Relaxed surfaces of CuSn (P63/mmc)

Miller indices refer to the conventional cell with roughly a = 4.1 Å, c = 5.1 Å. A slab's termination, or an adsorbate's site, needn't be the most stable one. Unless it was free, the lattice is the bulk crystal's, which may come from another functional.

A (10-12) slab (10 Cu and 10 Sn atoms), relaxed in r2SCAN:
20
Lattice="4.1346 0 0 0 8.7462 0 0 0 23.1875" pbc="T T F"
Sn 2.067 8.392 7.192
Cu 0 1.351 7.522
Cu 2.067 5.754 7.632
Sn 2.067 3.103 7.702
Sn 0 5.511 9.191
Cu 0 2.858 9.5
Cu 2.067 7.208 9.645
Sn 0 0.14 9.807
Sn 2.067 2.654 11.149
Cu 0 4.324 11.594
Cu 2.067 8.697 11.594
Sn 2.067 5.994 12.038
Sn 0 8.507 13.381
Cu 2.067 1.439 13.542
Cu 0 5.789 13.687
Sn 0 3.136 13.997
Sn 2.067 5.545 15.485
Cu 2.067 2.894 15.555
Cu 0 7.296 15.665
Sn 2.067 0.255 15.996

A (10-12) slab with H added as an adsorbate (20 Cu, 1 H and 20 Sn atoms), relaxed in r2SCAN with the first 22 atoms held:
41
Lattice="8.2693 0 0 0 8.7462 0 0 0 23.1875" pbc="T T F"
Sn 2.067 8.392 5.942
Sn 6.202 8.392 5.942
Cu 0 1.351 6.272
Cu 4.135 1.351 6.272
Cu 2.067 5.754 6.382
Cu 6.202 5.754 6.382
Sn 2.067 3.103 6.452
Sn 6.202 3.103 6.452
Sn 0 5.511 7.941
Sn 4.135 5.511 7.941
Cu 0 2.858 8.25
Cu 4.135 2.858 8.25
Cu 2.067 7.208 8.395
Cu 6.202 7.208 8.395
Sn 0 0.14 8.557
Sn 4.135 0.14 8.557
Sn 2.067 2.654 9.899
Sn 6.202 2.654 9.899
Cu 0 4.324 10.344
Cu 4.135 4.324 10.344
Cu 2.067 8.697 10.344
Cu 6.202 8.697 10.344
Sn 2.067 5.983 10.728
Sn 6.202 5.997 10.802
Sn 4.142 8.496 12.107
Sn 8.262 8.496 12.107
Cu 2.067 1.435 12.326
Cu 6.202 1.421 12.294
Cu 0.006 5.755 12.443
Cu 4.129 5.755 12.443
Sn 4.148 3.104 12.712
Sn 8.255 3.104 12.712
Sn 2.067 5.664 14.145
Sn 6.202 5.533 14.231
Cu 2.067 2.894 14.316
Cu 6.202 2.889 14.29
Cu 4.159 7.305 14.413
Cu 8.245 7.305 14.413
Sn 2.067 0.253 14.783
Sn 6.202 0.253 14.761
H 2.067 4.123 15.358

A (10-12) slab with H added as an adsorbate (20 Cu, 1 H and 20 Sn atoms), relaxed in r2SCAN with the first 22 atoms held:
41
Lattice="8.2693 0 0 0 8.7462 0 0 0 23.1875" pbc="T T F"
Sn 2.067 8.392 5.942
Sn 6.202 8.392 5.942
Cu 0 1.351 6.272
Cu 4.135 1.351 6.272
Cu 2.067 5.754 6.382
Cu 6.202 5.754 6.382
Sn 2.067 3.103 6.452
Sn 6.202 3.103 6.452
Sn 0 5.511 7.941
Sn 4.135 5.511 7.941
Cu 0 2.858 8.25
Cu 4.135 2.858 8.25
Cu 2.067 7.208 8.395
Cu 6.202 7.208 8.395
Sn 0 0.14 8.557
Sn 4.135 0.14 8.557
Sn 2.067 2.654 9.899
Sn 6.202 2.654 9.899
Cu 0 4.324 10.344
Cu 4.135 4.324 10.344
Cu 2.067 8.697 10.344
Cu 6.202 8.697 10.344
Sn 2.073 5.983 10.8
Sn 6.196 5.983 10.8
Sn 0 8.458 12.099
Sn 4.135 8.466 12.102
Cu 2.121 1.415 12.334
Cu 6.148 1.415 12.334
Cu 4.135 5.749 12.435
Sn 0 2.989 12.507
Cu 0 5.689 12.464
Sn 4.135 3.122 13.072
Sn 2.081 5.509 14.205
Sn 6.188 5.509 14.205
Cu 1.725 2.837 14.409
Cu 6.544 2.837 14.409
Cu 0 7.263 14.389
Cu 4.135 7.252 14.419
Sn 2.098 0.177 14.753
Sn 6.172 0.177 14.753
H 0 2.866 14.825

A (10-12) slab with CO added as an adsorbate (1 C, 20 Cu, 1 O and 20 Sn atoms), relaxed in r2SCAN with the first 22 atoms held:
42
Lattice="8.2693 0 0 0 8.7462 0 0 0 23.1875" pbc="T T F"
Sn 2.067 8.392 5.942
Sn 6.202 8.392 5.942
Cu 0 1.351 6.272
Cu 4.135 1.351 6.272
Cu 2.067 5.754 6.382
Cu 6.202 5.754 6.382
Sn 2.067 3.103 6.452
Sn 6.202 3.103 6.452
Sn 0 5.511 7.941
Sn 4.135 5.511 7.941
Cu 0 2.858 8.25
Cu 4.135 2.858 8.25
Cu 2.067 7.208 8.395
Cu 6.202 7.208 8.395
Sn 0 0.14 8.557
Sn 4.135 0.14 8.557
Sn 2.067 2.654 9.899
Sn 6.202 2.654 9.899
Cu 0 4.324 10.344
Cu 4.135 4.324 10.344
Cu 2.067 8.697 10.344
Cu 6.202 8.697 10.344
Sn 6.204 6.002 10.741
Sn 2.068 5.981 10.759
Sn 4.143 8.502 12.08
Sn 8.26 8.499 12.08
Cu 6.198 1.431 12.293
Cu 2.066 1.433 12.355
Cu 4.178 5.786 12.386
Cu 8.232 5.781 12.39
Sn 0.007 3.12 12.746
Sn 4.119 3.125 12.758
Sn 2.073 5.567 14.018
Sn 6.205 5.497 14.22
Cu 6.202 2.87 14.296
Cu 2.058 2.845 14.411
Cu 4.189 7.268 14.376
Cu 8.225 7.269 14.377
Sn 2.075 0.083 14.701
Sn 6.205 0.236 14.733
C 1.983 2.975 16.23
O 1.927 3.099 17.362

A (10-12) slab with CO added as an adsorbate (1 C, 20 Cu, 1 O and 20 Sn atoms), relaxed in r2SCAN with the first 22 atoms held:
42
Lattice="8.2693 0 0 0 8.7462 0 0 0 23.1875" pbc="T T F"
Sn 2.067 8.392 5.942
Sn 6.202 8.392 5.942
Cu 0 1.351 6.272
Cu 4.135 1.351 6.272
Cu 2.067 5.754 6.382
Cu 6.202 5.754 6.382
Sn 2.067 3.103 6.452
Sn 6.202 3.103 6.452
Sn 0 5.511 7.941
Sn 4.135 5.511 7.941
Cu 0 2.858 8.25
Cu 4.135 2.858 8.25
Cu 2.067 7.208 8.395
Cu 6.202 7.208 8.395
Sn 0 0.14 8.557
Sn 4.135 0.14 8.557
Sn 2.067 2.654 9.899
Sn 6.202 2.654 9.899
Cu 0 4.324 10.344
Cu 4.135 4.324 10.344
Cu 2.067 8.697 10.344
Cu 6.202 8.697 10.344
Sn 2.072 5.978 10.794
Sn 6.197 5.978 10.794
Sn 0 8.429 12.116
Sn 4.135 8.456 12.115
Cu 2.099 1.394 12.368
Cu 6.17 1.394 12.368
Cu 0 5.688 12.448
Cu 4.135 5.711 12.443
Sn 0 2.999 12.451
Sn 4.135 3.074 12.994
Sn 2.066 5.436 14.183
Sn 6.203 5.436 14.183
Cu 0 7.208 14.409
Cu 4.135 7.197 14.419
Cu 1.679 2.765 14.462
Cu 6.591 2.765 14.462
Sn 2.095 0.102 14.756
Sn 6.174 0.102 14.756
C 0 2.835 15.679
O 0 2.96 16.833
